Relaxed structures: amorphous SiO2/HfO2 with an oxide layer of 50% Gd and 50% Mg

Each slab has the added oxide between SiO2 below and HfO2 above. Learned potentials melted, quenched and relaxed it. DFT then relaxed only its middle, for up to 12 steps.

A slab (Gd4Hf24Mg4O106Si24), relaxed in r2SCAN:
162
Lattice="10.5 0 0 0 10.5 0 0 0 29" pbc="T T F"
O 2.17 0.05 5.398
O 4.675 0.869 5.423
O 9.89 1.242 5.357
O 7.197 1.579 5.6
O 4.207 8.718 5.759
O 5.341 3.475 5.878
Si 3.661 10.243 6.028
Si 0.76 0.581 6.05
Si 5.706 1.906 6.143
O 4.379 6.017 6.137
O 2.787 3.875 6.239
Si 8.631 1.666 6.35
Si 4.265 4.461 6.592
Si 4.683 7.5 6.75
O 0.191 9.733 6.757
O 8.65 3.185 6.939
O 0.354 4.46 6.908
O 1.183 1.843 6.976
O 6.298 7.531 7.011
Si 1.56 3.396 7.187
O 8.454 5.859 7.314
Si 9.352 4.511 7.543
O 8.646 0.603 7.593
O 3.704 10.429 7.653
O 5.608 1.663 7.76
Si 7.62 7.162 7.898
O 8.622 8.437 7.895
Si 9.533 9.768 7.9
O 3.813 7.754 8.106
O 4.452 4.374 8.216
Si 4.726 0.668 8.683
O 2.054 3.38 8.732
O 9.582 4.357 9.139
Si 3.17 4.437 9.225
O 2.452 5.867 9.229
O 7.011 6.686 9.342
O 10.233 9.678 9.354
Si 3.093 7.337 9.491
O 5.608 10.112 9.476
O 10.253 6.954 9.623
O 3.962 1.63 9.746
O 1.923 8.355 9.937
Si 0.315 8.405 10.209
Si 9.943 5.496 10.273
O 4.191 7.185 10.667
Mg 5.401 8.721 10.702
O 3.659 4.072 10.755
Si 7.175 6.316 10.916
Si 3.788 2.45 11.081
O 8.613 5.664 11.194
O 0.638 5.07 11.289
O 6.103 5.161 11.497
O 2.378 2.015 11.7
O 6.98 7.756 11.651
O 10.323 8.577 11.72
O 5.213 2.418 11.983
Mg 4.196 5.929 12.247
O 4.584 9.757 12.173
O 10.215 2.003 12.392
Si 6.115 3.823 12.53
O 7.628 3.251 12.56
Mg 5.967 0.567 12.758
O 7.936 0.702 12.759
Gd 8.53 8.954 12.827
Si 1.278 2.207 12.87
Si 0.96 5.287 12.878
Si 8.706 2.105 13.059
O 2.33 6.147 13.164
O 1.361 3.769 13.412
O 4.783 7.266 13.579
Si 4.625 8.913 13.562
O 10.189 5.827 13.661
O 5.241 4.324 13.758
O 1.848 1.403 14.12
O 6.061 9.469 14.127
O 3.301 9.024 14.511
O 8.957 2.538 14.604
O 8.466 7.783 14.578
Mg 6.459 7.492 14.974
Hf 2.912 6.894 15.091
Hf 9.111 6.041 15.342
O 7.23 5.552 15.374
O 8.178 0.437 15.654
Gd 1.835 3.205 15.722
O 3.158 4.995 15.706
Gd 2.183 10.434 15.853
Si 9.243 1.679 15.98
O 1.373 7.726 16.03
O 0.271 1.249 16.089
O 10.453 4.59 16.063
O 4.647 7.026 16.215
Gd 5.395 4.725 16.283
O 3.552 1.694 16.496
O 6.842 8.468 16.654
Si 7.918 9.687 16.68
O 9.408 9.153 16.933
O 8.855 2.625 17.293
O 9.134 6.359 17.503
O 6.056 2.857 17.634
O 4.344 9.755 17.641
O 7.175 0.038 17.902
Hf 4.929 1.143 17.896
O 1.271 3.154 17.872
Hf 5.188 7.954 17.945
Hf 0.266 8.056 17.858
O 1.501 9.698 17.86
Hf 10.252 4.52 18.032
O 1.105 6.151 18.117
O 6.199 6.066 18.166
Hf 7.643 2.523 18.936
Hf 7.835 6.496 19.135
O 3.525 7.707 19.063
O 3.466 1.261 19.221
O 8.373 4.469 19.225
O 8.901 8.245 19.27
O 3.364 4.512 19.353
Hf 2.21 2.852 19.548
Hf 2.383 9.959 19.54
O 8.782 1.108 19.644
Hf 2.386 6.191 19.616
O 6.348 8.189 19.729
Hf 7.853 9.919 19.743
O 6.118 1.138 19.802
O 1.146 1.022 19.942
O 0.762 4.5 19.921
O 1.067 8.163 19.856
O 4.293 2.84 21.429
O 9.544 2.833 21.425
O 4.285 6.349 21.433
O 9.537 6.343 21.426
O 4.284 9.847 21.43
O 9.534 9.844 21.424
O 1.571 2.841 21.618
O 6.82 2.842 21.617
O 1.564 6.343 21.625
O 6.812 6.344 21.627
O 1.562 9.844 21.624
O 6.811 9.842 21.626
Hf 0.449 1.093 21.91
Hf 5.699 1.093 21.913
Hf 0.455 4.589 21.909
Hf 5.703 4.591 21.914
Hf 0.448 8.094 21.91
Hf 5.697 8.095 21.918
Hf 3.036 2.841 23.012
Hf 8.288 2.838 23.009
Hf 3.034 6.343 23.015
Hf 8.287 6.341 23.011
Hf 3.032 9.844 23.015
Hf 8.284 9.842 23.011
O 1.885 1.097 23.439
O 4.327 1.094 23.387
O 7.137 1.095 23.439
O 9.578 1.088 23.384
O 1.891 4.591 23.438
O 4.331 4.592 23.383
O 7.143 4.589 23.438
O 9.582 4.588 23.377
O 1.885 8.094 23.438
O 4.326 8.099 23.39
O 7.138 8.092 23.441
O 9.578 8.093 23.381

A slab (Gd4Hf24Mg4O106Si24), relaxed in r2SCAN:
162
Lattice="10.5 0 0 0 10.5 0 0 0 29" pbc="T T F"
O 2.688 8.373 5.403
O 5.634 8.903 5.443
O 8.114 7.74 5.5
O 8.917 5.226 5.735
O 0.233 7.231 5.724
O 9.83 2.774 5.948
O 2.514 5.866 6.073
Si 4.132 8.754 6.105
O 1.936 1.716 6.223
O 7.098 3.295 6.152
Si 9.237 6.753 6.163
Si 7.04 8.724 6.247
Si 1.753 7.309 6.25
O 4.581 2.198 6.413
Si 8.638 3.799 6.449
O 4.945 4.82 6.394
O 7.721 10.191 6.466
O 3.812 10.216 6.713
O 10.269 0.332 6.819
Si 0.407 1.832 6.775
Si 5.612 3.394 6.817
Si 3.354 1.25 6.924
Si 3.883 5.871 6.968
O 4.424 7.41 6.993
Si 8.854 0.055 7.579
O 9.16 6.843 7.786
O 6.888 8.104 7.769
O 1.863 7.658 7.87
O 8.757 3.938 8.075
O 0.353 2.418 8.313
O 8.46 1.379 8.429
O 5.71 3.415 8.421
O 3.043 1.366 8.493
O 3.432 5.638 8.523
Si 8.254 7.881 8.64
O 9.001 9.326 8.623
Si 9.342 2.672 8.907
Si 2.546 6.866 9.148
Si 4.57 2.245 9.223
O 3.318 8.139 9.793
Mg 3.368 10.068 9.755
O 5.065 0.839 9.865
O 1.528 6.199 10.242
O 3.973 3.224 10.342
O 8.39 7.641 10.252
O 9.07 2.731 10.459
O 6.516 3.17 11.167
O 2.372 0.208 11.35
Si 7.906 2.363 11.544
Si 9.323 8.089 11.544
O 0.062 9.207 11.486
Si 4.971 3.409 11.624
Mg 5.691 0.644 11.746
O 0.211 4.381 11.674
Si 0.94 5.85 11.714
O 7.552 0.849 11.792
O 10.136 6.795 12.026
O 4.78 4.908 12.116
Si 1.476 9.65 12.175
O 2.52 8.424 12.617
O 4.598 2.244 12.682
O 8.254 8.521 12.695
O 8.572 3.076 12.846
Si 10.032 3.758 12.985
O 1.899 5.853 12.995
O 4.894 7.274 13.002
O 4.698 10.02 12.996
Mg 2.979 1.173 13.176
Si 4.005 8.587 13.278
O 6.94 5.604 13.426
Si 5.319 5.752 13.364
O 1.346 10.394 13.649
O 0.523 2.827 13.829
O 9.561 4.928 14.144
Si 8.154 8.648 14.305
Si 8.111 5.608 14.538
O 4.586 5.218 14.728
Gd 2.557 6.482 14.91
O 3.868 8.613 14.918
O 6.758 9.153 14.932
O 9.337 9.589 14.875
O 8.365 7.152 14.963
O 3.703 1.202 15.069
Hf 5.109 10.294 15.337
Hf 0.602 9.957 15.487
Gd 4.63 3.063 15.774
Gd 10.459 3.342 15.834
O 7.599 4.703 15.784
O 6.226 1.489 15.87
O 1.768 4.683 15.972
O 1.331 8.123 15.956
O 0.875 1.374 16.207
O 5.44 9.948 17.282
O 8.518 2.808 17.555
O 3.181 2.858 17.586
O 3.175 6.607 17.556
Gd 6.982 8.201 17.644
O 0.344 9.816 17.572
Hf 7.362 4.705 17.744
O 8.498 6.466 17.652
O 8.13 10.148 17.72
Hf 6.913 1.29 17.765
O 2.831 10.001 17.762
O 5.895 3.299 17.855
Hf 2.154 4.746 17.914
Hf 1.817 1.272 18.029
Hf 1.667 8.198 18.012
O 0.661 3.389 18.191
O 5.929 6.03 18.155
O 0.781 6.154 18.38
Hf 4.367 10.025 19.149
O 5.585 1.112 19.226
Hf 4.374 6.652 19.227
Hf 9.544 9.98 19.162
Mg 4.417 2.787 19.296
Hf 9.576 2.782 19.289
Hf 9.577 6.652 19.276
O 5.498 8.339 19.29
O 0.292 1.15 19.352
O 0.26 8.317 19.469
O 8.545 4.677 19.588
O 3.347 4.795 19.613
O 3.039 1.202 19.715
O 8.278 1.266 19.698
O 3 8.212 19.667
O 8.279 8.258 19.651
O 4.263 2.994 21.334
O 9.514 2.986 21.336
O 4.269 6.486 21.334
O 9.518 6.489 21.333
O 4.268 9.984 21.336
O 9.517 9.986 21.335
O 1.738 2.987 21.531
O 6.988 2.988 21.53
O 1.744 6.489 21.525
O 6.993 6.489 21.533
O 1.741 9.988 21.531
O 6.991 9.986 21.527
Hf 2.854 1.238 21.82
Hf 8.105 1.238 21.82
Hf 2.857 4.739 21.818
Hf 8.105 4.738 21.819
Hf 2.86 8.239 21.819
Hf 8.11 8.238 21.82
Hf 0.268 2.986 22.919
Hf 5.517 2.988 22.917
Hf 0.275 6.487 22.915
Hf 5.522 6.487 22.919
Hf 0.272 9.985 22.919
Hf 5.525 9.986 22.918
O 1.418 1.236 23.347
O 4.228 1.243 23.288
O 6.668 1.236 23.343
O 9.477 1.238 23.292
O 1.419 4.738 23.341
O 4.225 4.741 23.294
O 6.667 4.736 23.344
O 9.478 4.741 23.29
O 1.425 8.236 23.342
O 4.233 8.237 23.294
O 6.674 8.239 23.345
O 9.484 8.239 23.293

A slab (Gd4Hf24Mg4O106Si24), relaxed in r2SCAN:
162
Lattice="10.5 0 0 0 10.5 0 0 0 29" pbc="T T F"
O 8.064 9.692 5.307
O 6.904 7.275 5.548
O 8.141 2.042 5.748
O 1.685 6.778 5.818
O 9.667 7.594 5.822
O 1.143 9.414 5.811
O 4.306 6.373 5.944
Si 8.178 8.204 6.012
O 1.596 1.596 6.125
O 2.412 4.269 6.186
Si 8.206 0.493 6.301
Si 0.683 7.931 6.346
O 10.346 3.455 6.5
Si 2.838 5.842 6.471
Si 5.647 7.048 6.6
Si 0.858 0.258 6.693
O 9.749 0.4 6.816
Si 1.409 3.101 6.758
Si 8.802 3.103 6.824
O 8.108 4.556 6.999
O 5.395 8.51 7.329
O 6.993 0.261 7.396
O 7.948 8.412 7.632
O 6.148 6.028 7.748
O 0.767 7.976 7.976
O 2.857 6.079 8.065
Si 6.639 9.309 8.065
O 8.52 2.298 8.221
O 1.36 10.481 8.216
O 1.627 2.932 8.345
Si 7.375 5.182 8.317
Si 0.899 9.18 9.067
O 4.127 1.15 9.17
O 6.852 3.969 9.25
O 8.376 5.947 9.316
Si 2.785 0.488 9.627
Si 3.118 5.778 9.646
O 6.48 9.445 9.641
Si 8.153 2.634 9.773
Si 1.876 3.154 9.93
O 3.283 4.095 9.927
O 10.171 9.207 10.003
O 2.361 9.452 9.969
O 6.822 1.606 10.128
Mg 5.235 2.839 10.078
O 4.444 6.426 10.272
O 1.781 6.297 10.406
O 2.002 1.634 10.506
O 9.297 1.62 10.509
O 8.627 3.859 10.745
Si 6.647 0.101 10.751
O 0.863 3.984 10.87
Si 8.273 5.451 10.959
O 6.88 6.322 11.244
Si 0.738 5.537 11.42
O 9.727 6.144 11.417
O 5.273 0.112 11.606
Si 5.338 6.547 11.65
O 7.965 10.254 11.676
Mg 9.682 8.977 11.784
Si 9.023 1.075 11.994
O 5.719 3.184 12.065
O 5.279 8.041 12.307
O 10.252 0.316 12.669
O 7.884 4.78 12.809
O 4.668 5.659 12.838
Si 4.967 9.583 12.828
O 8.142 2.092 12.906
O 1.283 5.72 12.935
Si 7.082 3.349 12.956
O 0.334 8.263 13.128
O 3.455 9.464 13.323
O 2.792 1.794 14.047
Gd 4.261 3.681 13.971
Si 0.769 6.936 13.987
O 6.024 9.866 13.991
Gd 1.469 10.095 13.956
O 6.486 3.414 14.5
Gd 4.197 7.234 14.58
Gd 8.02 5.756 14.843
O 10.035 6.393 14.833
O 2.057 7.456 14.809
O 7.043 7.61 15.358
Si 2.436 1.768 15.643
O 4.447 5.239 15.631
O 0.9 1.11 15.714
Hf 6.78 9.535 15.777
O 3.001 3.239 16.119
O 8.666 10.343 16.104
Mg 7.205 2.604 16.199
O 6.091 0.957 16.267
O 8.538 4.216 16.33
O 4.628 8.517 16.255
O 3.31 0.675 16.456
Hf 9.946 0.672 17.339
Hf 4.249 4.309 17.42
O 5.87 3.078 17.659
O 0.682 9.532 17.687
Hf 4.775 0.865 17.757
O 0.521 2.642 17.825
Hf 9.661 4.168 17.905
O 6.191 9.499 17.855
O 8.474 2.198 18.028
O 0.009 6.053 17.981
O 5.344 6.109 18.039
Hf 4.588 8.07 18.125
Mg 9.864 8.043 18.244
O 3.63 2.325 18.647
O 2.726 4.714 18.66
O 2.748 7.556 18.738
O 3.742 9.887 18.822
O 8.095 7.589 18.921
O 9.017 10.144 18.881
O 8.19 4.562 19.208
Hf 1.837 2.728 19.344
Hf 7.006 2.789 19.338
Hf 1.468 6.109 19.345
Hf 1.827 9.505 19.299
Hf 6.826 6.089 19.421
Hf 7.331 9.467 19.453
O 6.17 0.921 19.712
O 1.059 0.868 19.796
O 0.527 4.297 19.915
O 0.531 7.936 19.915
O 5.773 7.895 19.929
O 5.786 4.335 19.967
O 1.808 2.625 21.515
O 7.063 2.622 21.523
O 1.812 6.121 21.515
O 7.063 6.115 21.52
O 1.808 9.619 21.514
O 7.057 9.625 21.521
O 4.533 2.621 21.708
O 9.784 2.626 21.719
O 4.536 6.121 21.716
O 9.784 6.125 21.711
O 4.532 9.624 21.717
O 9.777 9.622 21.706
Hf 0.393 0.872 21.995
Hf 5.648 0.874 22.006
Hf 0.399 4.376 22
Hf 5.65 4.371 22.003
Hf 0.397 7.875 21.996
Hf 5.646 7.873 22.003
Hf 3.06 2.621 23.099
Hf 8.311 2.622 23.109
Hf 3.06 6.12 23.102
Hf 8.313 6.122 23.104
Hf 3.057 9.621 23.101
Hf 8.311 9.621 23.103
O 1.761 0.872 23.467
O 4.202 0.876 23.527
O 7.014 0.876 23.482
O 9.456 0.867 23.523
O 1.762 4.377 23.477
O 4.204 4.367 23.522
O 7.014 4.371 23.481
O 9.458 4.377 23.528
O 1.764 7.873 23.471
O 4.206 7.871 23.527
O 7.017 7.871 23.473
O 9.459 7.874 23.524

A slab (Gd4Hf24Mg4O106Si24), relaxed in r2SCAN:
162
Lattice="10.5 0 0 0 10.5 0 0 0 29" pbc="T T F"
O 3.106 8.949 5.415
O 0.48 10.253 5.444
O 5.95 8.423 5.566
O 4.925 0.256 5.895
O 8.492 9.428 6.002
O 8.967 1.576 6.144
Si 4.584 9.181 6.093
Si 1.683 9.349 6.138
O 7.892 6.78 6.241
Si 9.61 0.079 6.322
Si 7.364 8.308 6.41
O 0.907 7.991 6.531
O 6.48 2.259 6.658
O 8.209 4.13 6.834
O 10.202 5.732 6.953
Si 5.309 1.259 7.099
Si 8.014 2.541 7.066
Si 8.597 5.654 7.185
O 2.145 10.183 7.45
O 3.987 2.076 7.468
Si 0.682 6.831 7.609
O 4.511 8.769 7.687
O 10.131 0.107 7.88
O 2.105 6.207 7.981
O 7.072 8.589 7.993
Si 1.116 0.447 8.443
O 5.833 0.377 8.362
O 1.533 2.036 8.428
O 8.243 2.182 8.638
Si 5.747 9.278 8.632
Si 3.064 2.583 8.666
O 3.358 4.165 8.733
O 8.265 6.064 8.735
O 0.012 7.313 9.014
Si 2.675 5.5 9.301
O 9.909 3.572 9.87
Si 9.155 6.893 9.871
O 0.987 0.163 9.982
Si 8.441 2.935 10.05
O 3.606 6.506 10.144
O 3.496 2.039 10.166
O 5.725 8.791 10.178
O 7.313 4.076 10.264
O 1.549 4.987 10.326
O 8.007 7.733 10.608
O 2.602 8.931 10.783
Si 0.172 4.492 10.927
O 9.757 5.86 11.102
Si 1.11 9.54 11.092
O 10.483 8.456 11.198
Si 3.224 7.544 11.332
Si 6.492 7.82 11.317
O 8.44 2.173 11.521
O 5.09 3.667 11.451
Si 6.415 4.559 11.515
O 6.294 6.158 11.591
Si 3.951 2.52 11.658
O 4.587 7.882 12.176
O 0.337 3.69 12.324
O 2.842 3.424 12.449
O 2.158 7.008 12.476
O 1.125 10.487 12.47
O 4.334 1.215 12.562
Mg 0.095 7.119 12.559
O 6.959 8.71 12.656
O 7.136 4.016 12.945
Si 7.957 2.546 13.048
Mg 5.813 10.37 13.083
Si 1.545 3.332 13.404
O 7.077 1.283 13.556
O 10.05 8.711 13.73
Si 0.515 9.997 13.893
Mg 3.145 0.497 14.015
O 9.234 6.333 14.024
Gd 3.543 7.692 14.154
O 1.823 1.978 14.273
Hf 8.155 8.182 14.284
O 8.852 2.723 14.421
O 1.092 4.347 14.616
O 1.919 9.428 14.599
O 4.677 9.685 14.6
O 4.236 5.52 14.747
O 10.259 0.386 14.998
O 6.532 7.278 15.065
Gd 6.44 5.024 15.219
O 7.376 9.807 15.308
Hf 7.831 1.31 15.607
Hf 10.315 5.571 15.55
O 1.446 6.743 15.778
O 6.444 2.687 16.087
O 9.154 7.982 16.233
Gd 0.712 2.179 16.298
Hf 5.671 8.865 16.252
O 4.024 7.686 16.425
Hf 3.284 5.725 16.462
O 8.234 5.574 16.571
Gd 0.843 8.894 16.59
O 1.852 0.392 17.016
O 2.927 3.766 17.016
O 10.37 4.229 17.085
O 9.134 1.133 17.158
Mg 4.864 3.123 17.204
O 5.228 5.149 17.283
Si 8.343 7.06 17.333
O 5.681 10.454 17.413
O 6.846 7.537 17.793
O 2.285 5.962 18.284
O 9.465 6.77 18.445
O 1.841 8.812 18.542
O 1.319 2.276 18.718
O 4.291 2.191 18.797
Hf 9.347 4.73 18.821
Hf 2.134 0.442 18.972
Hf 2.37 3.959 18.991
O 8.658 2.902 19.105
Hf 5.722 6.056 19.098
Hf 5.507 0.701 19.216
Hf 9.151 1.069 19.206
O 4.492 7.593 19.349
O 7.428 5.189 19.637
Hf 2.637 7.389 19.57
O 7.475 0.111 19.653
O 0.331 10.473 19.708
O 0.598 4.694 19.777
O 4.077 4.868 19.772
O 3.919 10.196 19.757
O 2.251 1.042 21.358
O 5.752 1.041 21.362
O 9.252 1.042 21.362
O 2.253 6.293 21.367
O 5.752 6.289 21.365
O 9.255 6.293 21.364
O 2.255 3.766 21.557
O 5.754 3.763 21.558
O 9.255 3.766 21.562
O 2.255 9.014 21.56
O 5.755 9.012 21.556
O 9.253 9.014 21.558
Hf 0.504 4.881 21.849
Hf 4.005 4.88 21.847
Hf 7.505 4.878 21.847
Hf 0.503 10.129 21.843
Hf 4.006 10.127 21.842
Hf 7.505 10.129 21.845
Hf 2.254 2.291 22.944
Hf 5.753 2.29 22.948
Hf 9.254 2.291 22.948
Hf 5.754 7.542 22.948
Hf 9.253 7.542 22.949
Hf 2.253 7.543 22.952
O 0.504 0.996 23.315
O 4.004 0.995 23.313
O 7.505 0.995 23.319
O 0.503 6.247 23.323
O 4.005 6.246 23.32
O 7.504 6.246 23.318
O 0.507 3.436 23.372
O 4.004 3.437 23.372
O 7.503 3.436 23.374
O 0.503 8.69 23.372
O 4.005 8.688 23.373
O 7.502 8.687 23.373

A slab (Gd4Hf24Mg4O106Si24), relaxed in r2SCAN:
162
Lattice="10.5 0 0 0 10.5 0 0 0 29" pbc="T T F"
O 5.563 3.87 5.384
O 8.309 4.967 5.398
O 2.836 3.386 5.618
O 0.028 6.51 5.658
O 0.514 9.245 5.774
O 0.252 3.848 5.882
O 1.137 1.319 6.076
Si 7.028 4.199 6.086
Si 9.777 5.136 6.12
O 6.629 0.207 6.279
O 9.182 0.542 6.298
O 7.637 2.713 6.294
Si 4.324 3.213 6.26
O 4.456 1.588 6.389
Si 1.472 2.885 6.355
O 4.326 9.26 6.438
Si 0.607 7.782 6.488
Si 0.201 0.11 6.609
Si 5.103 0.162 6.83
Si 7.81 1.194 6.794
O 2.194 7.564 6.806
O 6.644 5.121 7.381
Si 3.623 8.075 7.377
O 4.559 6.758 7.59
O 4.365 4.037 7.683
O 9.522 5.233 7.707
O 10.154 7.907 7.811
O 1.792 2.909 7.946
Si 5.218 5.362 8.149
O 0.399 10.289 8.23
O 5.194 0.178 8.438
O 7.838 1.337 8.396
O 3.38 8.829 8.802
Si 10.381 8.952 9.043
O 1.773 5.471 9.119
Si 1.507 3.815 9.253
Si 9.36 4.897 9.278
O 10.422 3.707 9.588
Si 4.373 9.824 9.567
O 5.505 5.502 9.732
Si 8.31 0.63 9.829
O 9.025 9.568 9.767
O 7.911 4.589 9.86
O 0.951 8.192 9.987
O 9.923 6.205 10.081
Si 1 6.547 10.111
O 2.37 3.181 10.455
O 5.412 8.974 10.49
O 3.456 0.176 10.591
Si 6.894 5.649 10.627
O 9.287 1.547 10.726
O 7.001 0.439 10.775
O 7.502 7.092 10.784
O 1.553 6.294 11.566
Si 6.25 9.79 11.621
Mg 8.709 8.073 11.892
Si 2.226 2.799 12.023
O 6.643 5.021 12.116
Si 3.49 0.202 12.223
Si 9.838 1.393 12.275
O 0.788 2.147 12.302
O 3.349 1.782 12.583
O 5.058 10.341 12.636
O 9.894 10.313 12.628
O 7.188 9.074 12.71
O 2.544 4.188 12.828
Si 1.46 5.46 12.937
O 2.582 9.72 13.056
O 0.059 4.899 13.374
O 8.941 2.029 13.5
Si 6.477 5.33 13.691
O 9.5 7.884 13.695
O 2.342 6.447 13.878
O 5.44 6.545 14.014
O 5.595 4.012 14.198
Mg 3.869 5.207 14.213
Mg 9.316 3.762 14.427
O 7.916 5.463 14.488
Gd 1.513 8.423 14.469
Gd 8.665 10.107 14.472
Gd 5.463 8.828 14.562
O 6.546 0.383 14.852
Hf 6.212 2.287 15.136
Hf 8.976 7.029 15.372
O 0.462 6.451 15.642
O 7.375 8.313 15.573
O 2.754 4.524 15.658
O 3.501 8.592 15.684
O 10.318 9.139 15.799
O 7.764 3.031 15.982
O 0.147 3.89 15.969
Si 1.274 5.1 15.983
O 5.275 2.449 16.789
O 8.997 7.523 17.456
Mg 7.173 8.773 17.612
Hf 3.33 8.879 17.634
O 5.261 9.685 17.63
O 8.649 10.148 17.636
O 1.805 10.259 17.594
Gd 3.479 3.62 17.733
O 5.428 4.859 17.694
O 8.625 4.979 17.67
O 1.51 5.152 17.658
O 1.607 7.771 17.716
Hf 10.433 8.968 17.839
Hf 7.046 3.566 17.874
Hf 10.335 3.775 18.004
O 1.337 2.53 18.337
O 8.96 2.511 18.479
O 3.727 7.273 18.85
O 6.857 7.278 18.942
O 3.711 1.842 19.025
O 6.685 1.907 18.99
Hf 5.237 0.53 19.155
Hf 8.495 0.757 19.229
Hf 1.913 0.882 19.218
Hf 8.683 6.34 19.165
Hf 1.706 6.409 19.23
Hf 5.296 6.066 19.261
O 10.421 7.481 19.5
O 10.466 10.356 19.561
O 7.03 4.766 19.715
O 3.428 4.877 19.668
O 10.471 4.903 19.683
O 3.442 9.922 19.661
O 6.964 9.986 19.74
O 1.715 0.736 21.315
O 5.22 0.733 21.314
O 8.719 0.737 21.315
O 1.724 5.986 21.328
O 5.223 5.985 21.328
O 8.726 5.99 21.334
O 1.719 3.459 21.519
O 5.222 3.458 21.516
O 8.722 3.462 21.523
O 1.724 8.706 21.511
O 5.222 8.704 21.512
O 8.723 8.709 21.52
Hf 3.472 4.574 21.808
Hf 6.972 4.576 21.813
Hf 10.472 4.577 21.816
Hf 3.473 9.822 21.794
Hf 6.971 9.822 21.798
Hf 10.474 9.824 21.796
Hf 1.719 1.984 22.902
Hf 5.22 1.984 22.901
Hf 8.719 1.984 22.904
Hf 1.725 7.239 22.91
Hf 5.223 7.238 22.911
Hf 8.725 7.241 22.916
O 3.47 0.691 23.266
O 6.969 0.689 23.271
O 10.467 0.689 23.271
O 3.47 3.132 23.332
O 6.969 3.131 23.335
O 10.47 3.131 23.337
O 3.475 5.942 23.283
O 6.973 5.943 23.288
O 10.48 5.943 23.291
O 3.473 8.387 23.331
O 6.971 8.386 23.332
O 10.477 8.387 23.33

A slab (Gd4Hf24Mg4O106Si24), relaxed in r2SCAN:
162
Lattice="10.5 0 0 0 10.5 0 0 0 29" pbc="T T F"
O 8.124 0.929 5.374
O 7.974 6.078 5.518
O 0.269 1.223 5.646
O 9.106 3.44 5.575
O 7.489 8.835 5.591
O 5.513 0.102 5.688
Si 9.298 1.867 6.012
Si 7.098 10.354 6.036
O 2.879 0.58 6.186
O 4.642 2.486 6.279
Si 8.251 4.642 6.297
O 5.643 7.14 6.311
Si 7.268 7.373 6.272
O 6.774 4.021 6.497
O 4.247 4.987 6.534
O 1.047 9.253 6.451
Si 1.318 0.357 6.567
Si 4.408 0.924 6.571
O 2.831 7.26 6.63
Si 5.257 3.793 6.965
Si 4.265 6.544 6.954
Si 1.547 7.996 7.357
O 7.22 0.104 7.648
O 9.171 1.807 7.632
O 0.276 7.023 7.64
O 9.016 5.047 7.686
O 8.074 7.434 7.705
O 1.049 0.831 8.104
O 4.71 0.629 8.161
Si 9.333 6.546 8.26
O 5.75 8.758 8.464
O 5.366 3.629 8.578
O 4.401 6.579 8.576
Si 6.03 10.327 8.702
Si 10.263 1.562 8.785
O 2.059 8.61 8.765
O 2.837 3.448 9.138
O 0.23 3.052 9.277
Si 5.214 7.663 9.483
Si 4.298 3.708 9.793
O 9.151 6.532 9.857
O 9.674 0.721 10.022
O 6.528 0.206 10.146
Si 1.565 3.167 10.129
O 6.45 7.058 10.294
Si 2.522 8.361 10.307
O 4.138 8.359 10.487
Mg 6.905 1.905 10.821
O 4.882 2.539 10.793
O 4.101 5.031 10.787
O 1.843 1.761 10.865
O 2.087 6.912 10.915
Si 7.968 6.973 10.901
O 1.55 4.377 11.2
O 1.877 9.576 11.184
O 8.211 3.097 11.484
Si 2.652 5.513 11.535
O 8.471 8.279 11.632
Si 2.062 0.546 11.89
O 7.617 5.732 11.917
Gd 9.387 10.153 11.855
O 3.57 0.78 12.443
Si 4.693 1.958 12.362
Si 8.196 4.311 12.5
O 6.161 1.409 12.678
O 0.861 0.554 12.991
O 3.054 5.55 13.092
O 4.366 3.288 13.206
O 9.604 4.68 13.2
Gd 5.453 5.564 13.306
O 7.074 4.053 13.681
O 8.524 10.363 13.935
O 1.132 3.488 14.251
Gd 7.295 1.9 14.527
Si 10.105 3.988 14.57
O 9.469 2.464 14.743
Hf 3.043 3.894 14.658
O 6.519 6.961 14.833
O 10.07 8.213 14.909
Hf 0.964 1.349 15.005
O 2.945 1.917 14.996
O 5.199 9.465 15.107
Si 9.019 9.437 15.192
O 4.632 5.079 15.265
O 2.951 7.424 15.539
O 2.123 10.172 15.58
Si 6.175 8.339 15.695
O 9.855 4.783 15.924
O 5.705 1.593 15.959
Hf 1.289 8.353 16.008
O 7.665 9.004 16.023
Hf 4.063 0.364 16.064
O 10.017 10.426 16.056
O 7.286 3.646 16.552
O 2.499 4.393 16.6
Hf 6.762 5.624 16.613
O 0.637 2.099 16.79
Hf 3.472 6.119 16.928
O 5.538 7.547 17.033
Mg 9.283 3.189 17.13
O 1.328 6.732 17.357
O 3.74 2.106 17.524
Hf 5.585 2.923 17.527
O 5.248 4.91 17.717
Mg 10.095 5.811 17.742
O 8.142 6.106 17.801
O 4.37 9.989 17.784
O 1.057 9.163 17.872
O 8.751 1.477 17.991
Hf 0.05 0.429 18.104
Hf 1.752 3.283 18.272
O 10.451 4.048 18.572
O 3.377 6.942 18.764
O 1.541 1.365 18.991
Hf 4.936 8.243 19.071
O 6.192 2.033 19.151
Hf 1.463 7.743 19.238
Gd 3.683 0.918 19.42
O 10.144 7.084 19.412
Hf 7.694 0.634 19.452
O 9.492 10.035 19.571
Mg 8.192 6.861 19.703
O 6.314 7.171 19.697
O 6.304 9.778 19.721
O 2.859 3.787 19.75
O 2.94 9.233 19.85
O 1.094 0.346 21.406
O 4.594 0.353 21.402
O 8.094 0.353 21.405
O 1.098 5.595 21.41
O 4.595 5.604 21.407
O 8.094 5.605 21.41
O 1.096 3.07 21.6
O 4.595 3.078 21.603
O 8.098 3.079 21.598
O 1.095 8.319 21.591
O 4.596 8.326 21.605
O 8.094 8.326 21.603
Hf 2.845 4.191 21.892
Hf 6.346 4.195 21.888
Hf 9.848 4.193 21.891
Hf 2.844 9.44 21.884
Hf 6.344 9.443 21.89
Hf 9.845 9.442 21.885
Hf 1.094 1.602 22.991
Hf 4.594 1.605 22.988
Hf 8.095 1.609 22.987
Hf 1.095 6.857 22.989
Hf 4.594 6.855 22.994
Hf 8.094 6.858 22.994
O 2.843 0.31 23.356
O 6.342 0.315 23.359
O 9.844 0.312 23.358
O 2.843 2.752 23.421
O 6.347 2.755 23.413
O 9.845 2.754 23.418
O 2.847 5.562 23.364
O 6.343 5.564 23.362
O 9.845 5.564 23.363
O 2.839 8.005 23.415
O 6.345 8.006 23.422
O 9.848 8.007 23.414
